Relaxed crystal structures

BeZnC (F-43m), relaxed in r2SCAN:
{"group": "F-43m", "cell": {"a": 4.802}, "sites": [["Zn", "4a", 0, 0, 0], ["Be", "4b", 0.5, 0.5, 0.5], ["C", "4c", 0.25, 0.25, 0.25]]}

ZnGaON (P3m1), relaxed in HSEsol:
{"group": "P3m1", "cell": {"a": 3.177, "c": 5.177}, "sites": [["Ga", "1b", "1/3", "2/3", 0], ["O", "1b", "1/3", "2/3", 0.3683], ["Zn", "1c", "2/3", "1/3", 0.5143], ["N", "1c", "2/3", "1/3", 0.8954]]}

ZnBPO (R3m), relaxed in r2SCAN:
{"group": "R3m", "cell": {"a": 3.217, "c": 16.026}, "sites": [["B", "3a", 0, 0, 0], ["O", "3a", 0, 0, 0.0941], ["Zn", "3a", 0, 0, 0.4798], ["P", "3a", 0, 0, 0.6228]]}

ZnSiCO (R3m), relaxed in r2SCAN:
{"group": "R3m", "cell": {"a": 3.109, "c": 15.531}, "sites": [["Si", "3a", 0, 0, 0], ["O", "3a", 0, 0, 0.111], ["Zn", "3a", 0, 0, 0.5058], ["C", "3a", 0, 0, 0.6342]]}
